Relaxed structures: P4/mmm FePt(100) on Cmc21 Gd3GaO6(110)

4 cells of FePt(100) on 1 of Gd3GaO6(110), with [010] along [001]; the film is strained by −0.1% and −3.7% in the plane and +2.1% along its normal. The learned potential PET-MAD placed the film on the substrate, for up to three pairs of terminations. DFT then relaxed up to 6 Å on each side of the interface, with the rest of the substrate held and the rest of the film rigid, and the same atoms of each slab alone.

The interface (20 Fe, 6 Ga, 18 Gd, 36 O and 20 Pt atoms), relaxed in r2SCAN+rVV10:
100
Lattice="5.4484 0 0 0 7.1407 0 0 0 48" pbc="T T F"
O 1.18 6.855 7.1
O 1.304 2.862 7.351
Gd 0.459 4.82 7.378
Ga 0.491 1.279 7.832
O 4.146 1.398 8.15
O 4.213 4.799 8.621
Gd 2.949 6.745 8.726
O 1.555 4.996 9.186
Gd 2.767 3.044 9.256
O 1.464 1.11 9.502
O 4.154 6.877 10.608
Gd 0.008 4.856 10.788
O 4.22 2.964 10.991
O 1.492 3.222 11.278
Gd 0.26 1.367 11.389
O 1.312 6.468 11.999
Ga 3.138 6.652 12.137
O 4.097 5.167 12.747
Gd 2.968 3.183 12.868
O 3.892 0.855 13.208
O 1.168 1.53 13.747
Gd 0.243 6.341 14.087
O 1.372 4.358 14.208
Ga 0.413 2.873 14.818
O 4.043 3.081 14.985
Gd 2.968 1.04 15.555
O 4.209 6.309 15.737
O 1.485 6.579 15.953
Gd 2.716 4.657 16.242
O 1.372 2.607 16.402
O 4.097 1.363 17.515
Gd 5.44 6.453 17.675
O 4.209 4.531 17.965
O 1.485 4.802 18.18
Gd 0.243 2.929 18.363
O 1.318 0.888 18.933
Ga 3.138 1.097 19.099
O 4.097 6.752 19.71
Gd 2.968 4.769 19.831
O 3.892 2.44 20.171
O 1.168 3.115 20.709
Gd 0.243 0.786 21.049
O 1.372 5.944 21.17
Ga 0.425 4.435 21.756
O 4.07 4.664 21.98
Gd 2.993 2.637 22.618
O 4.207 0.766 22.715
O 1.449 1.098 22.93
Gd 2.691 6.299 23.096
O 1.369 4.117 23.331
O 4.048 2.883 24.697
Gd 5.345 0.882 24.765
O 1.355 6.355 24.823
O 4.077 6.166 24.95
Gd 0.108 4.57 25.129
Gd 2.58 6.475 26.612
Ga 3.539 3.018 26.686
O 1.101 1.073 26.826
O 3.876 1.181 26.838
O 1.019 4.797 27.122
Fe 5.199 1.01 28.359
Fe 2.159 1.43 28.426
Fe 5.007 4.481 28.428
Fe 2.329 4.289 28.511
Pt 3.621 6.465 29.679
Pt 0.917 6.408 29.841
Pt 3.675 2.748 29.984
Pt 0.881 2.845 30.014
Fe 2.278 0.982 31.304
Fe 5.024 0.962 31.316
Fe 2.324 4.632 31.28
Fe 4.962 4.681 31.266
Pt 0.924 2.815 32.74
Pt 3.654 2.808 32.731
Pt 0.935 6.37 32.726
Pt 3.652 6.385 32.717
Fe 2.292 1.025 34.109
Fe 5.016 1.025 34.109
Fe 2.292 4.596 34.109
Fe 5.016 4.596 34.109
Pt 0.93 2.81 35.501
Pt 3.654 2.81 35.501
Pt 0.93 6.381 35.501
Pt 3.654 6.381 35.501
Fe 2.292 1.025 36.894
Fe 5.016 1.025 36.894
Fe 2.292 4.596 36.894
Fe 5.016 4.596 36.894
Pt 0.93 2.81 38.286
Pt 3.654 2.81 38.286
Pt 0.93 6.381 38.286
Pt 3.654 6.381 38.286
Fe 2.292 1.025 39.679
Fe 5.016 1.025 39.679
Fe 2.292 4.596 39.679
Fe 5.016 4.596 39.679
Pt 0.93 2.81 41.071
Pt 3.654 2.81 41.071
Pt 0.93 6.381 41.071
Pt 3.654 6.381 41.071

The strained slab of P4/mmm FePt(100) alone (20 Fe and 20 Pt atoms), relaxed in r2SCAN+rVV10:
40
Lattice="5.4484 0 0 0 7.1407 0 0 0 25.6" pbc="T T F"
Fe 2.387 0.997 6.733
Fe 5.112 0.997 6.733
Fe 2.387 4.567 6.733
Fe 5.112 4.567 6.733
Pt 1.025 2.782 7.883
Pt 3.749 2.782 7.883
Pt 1.025 6.353 7.883
Pt 3.749 6.353 7.883
Fe 2.387 0.997 9.281
Fe 5.111 0.997 9.281
Fe 2.387 4.567 9.281
Fe 5.111 4.567 9.281
Pt 1.025 2.782 10.708
Pt 3.749 2.782 10.708
Pt 1.025 6.353 10.708
Pt 3.749 6.353 10.708
Fe 2.387 0.997 12.104
Fe 5.112 0.997 12.104
Fe 2.387 4.567 12.104
Fe 5.112 4.567 12.104
Pt 1.025 2.782 13.496
Pt 3.749 2.782 13.496
Pt 1.025 6.352 13.496
Pt 3.749 6.352 13.496
Fe 2.387 0.997 14.889
Fe 5.112 0.997 14.889
Fe 2.387 4.567 14.889
Fe 5.112 4.567 14.889
Pt 1.025 2.782 16.281
Pt 3.749 2.782 16.281
Pt 1.025 6.352 16.281
Pt 3.749 6.352 16.281
Fe 2.387 0.997 17.674
Fe 5.112 0.997 17.674
Fe 2.387 4.567 17.674
Fe 5.112 4.567 17.674
Pt 1.025 2.782 19.066
Pt 3.749 2.782 19.066
Pt 1.025 6.352 19.066
Pt 3.749 6.352 19.066

The interface (20 Fe, 6 Ga, 18 Gd, 36 O and 20 Pt atoms), relaxed in r2SCAN+rVV10:
100
Lattice="5.4484 0 0 0 7.1407 0 0 0 48" pbc="T T F"
O 1.18 6.855 6.913
O 1.304 2.862 7.164
Gd 0.459 4.82 7.191
Ga 0.491 1.279 7.645
O 4.146 1.398 7.964
O 4.213 4.799 8.434
Gd 2.949 6.745 8.54
O 1.555 4.996 8.999
Gd 2.767 3.044 9.07
O 1.464 1.11 9.315
O 4.154 6.877 10.421
Gd 0.008 4.856 10.601
O 4.22 2.964 10.804
O 1.492 3.222 11.091
Gd 0.26 1.367 11.203
O 1.312 6.468 11.812
Ga 3.138 6.652 11.95
O 4.097 5.167 12.561
Gd 2.968 3.183 12.682
O 3.892 0.855 13.022
O 1.168 1.53 13.56
Gd 0.243 6.341 13.9
O 1.372 4.358 14.021
Ga 0.413 2.873 14.632
O 4.043 3.081 14.798
Gd 2.968 1.04 15.368
O 4.209 6.309 15.55
O 1.485 6.579 15.766
Gd 2.716 4.657 16.056
O 1.372 2.607 16.216
O 4.097 1.363 17.329
Gd 5.44 6.453 17.489
O 4.209 4.531 17.778
O 1.485 4.802 17.994
Gd 0.243 2.929 18.176
O 1.318 0.888 18.746
Ga 3.138 1.097 18.913
O 4.097 6.752 19.523
Gd 2.968 4.769 19.644
O 3.892 2.44 19.984
O 1.168 3.115 20.523
Gd 0.243 0.786 20.863
O 1.372 5.944 20.984
Ga 0.416 4.461 21.585
O 4.049 4.663 21.765
Gd 2.97 2.62 22.336
O 4.215 0.76 22.508
O 1.488 1.009 22.747
Gd 2.728 6.244 23.015
O 1.369 4.204 23.162
O 4.112 2.899 24.301
Gd 0.025 0.93 24.486
O 4.243 6.165 24.703
O 1.495 6.353 25.02
Gd 0.225 4.441 25.128
O 1.348 2.5 25.665
Ga 3.119 2.686 25.89
O 4.053 1.21 26.52
Gd 3.001 6.366 26.543
O 3.838 4.239 26.626
Pt 1.283 4.69 28.618
Pt 1.306 1.024 28.665
Pt 4.057 1.226 28.676
Pt 4.024 4.418 28.697
Fe 2.735 6.4 29.886
Fe 5.317 6.392 29.87
Fe 2.55 2.839 30.048
Fe 0.068 2.853 30.08
Pt 1.323 0.936 31.428
Pt 4.048 1.046 31.393
Pt 4.053 4.63 31.407
Pt 1.331 4.717 31.455
Fe 2.671 2.831 32.791
Fe 5.438 2.832 32.796
Fe 2.728 6.409 32.843
Fe 5.383 6.407 32.84
Pt 1.334 1.049 34.205
Pt 4.058 1.049 34.205
Pt 1.334 4.62 34.205
Pt 4.058 4.62 34.205
Fe 2.696 2.835 35.598
Fe 5.42 2.835 35.598
Fe 2.696 6.405 35.598
Fe 5.42 6.405 35.598
Pt 1.334 1.049 36.99
Pt 4.058 1.049 36.99
Pt 1.334 4.62 36.99
Pt 4.058 4.62 36.99
Fe 2.696 2.835 38.383
Fe 5.42 2.835 38.383
Fe 2.696 6.405 38.383
Fe 5.42 6.405 38.383
Pt 1.334 1.049 39.775
Pt 4.058 1.049 39.775
Pt 1.334 4.62 39.775
Pt 4.058 4.62 39.775
Fe 2.696 2.835 41.168
Fe 5.42 2.835 41.168
Fe 2.696 6.405 41.168
Fe 5.42 6.405 41.168

The strained slab of P4/mmm FePt(100) alone (20 Fe and 20 Pt atoms), relaxed in r2SCAN+rVV10:
40
Lattice="5.4484 0 0 0 7.1407 0 0 0 25.6" pbc="T T F"
Pt 1.422 1.002 6.577
Pt 4.147 1.002 6.577
Pt 1.422 4.573 6.577
Pt 4.147 4.573 6.577
Fe 0.06 2.788 7.835
Fe 2.785 2.788 7.835
Fe 0.06 6.358 7.835
Fe 2.785 6.358 7.835
Pt 1.423 1.002 9.334
Pt 4.147 1.002 9.334
Pt 1.423 4.573 9.334
Pt 4.147 4.573 9.334
Fe 0.061 2.788 10.714
Fe 2.785 2.788 10.714
Fe 0.061 6.358 10.714
Fe 2.785 6.358 10.714
Pt 1.424 1.002 12.104
Pt 4.148 1.002 12.104
Pt 1.424 4.573 12.104
Pt 4.148 4.573 12.104
Fe 0.061 2.788 13.496
Fe 2.786 2.788 13.496
Fe 0.061 6.358 13.496
Fe 2.786 6.358 13.496
Pt 1.424 1.002 14.889
Pt 4.148 1.002 14.889
Pt 1.424 4.573 14.889
Pt 4.148 4.573 14.889
Fe 0.061 2.788 16.281
Fe 2.786 2.788 16.281
Fe 0.061 6.358 16.281
Fe 2.786 6.358 16.281
Pt 1.424 1.002 17.674
Pt 4.148 1.002 17.674
Pt 1.424 4.573 17.674
Pt 4.148 4.573 17.674
Fe 0.061 2.788 19.066
Fe 2.786 2.788 19.066
Fe 0.061 6.358 19.066
Fe 2.786 6.358 19.066
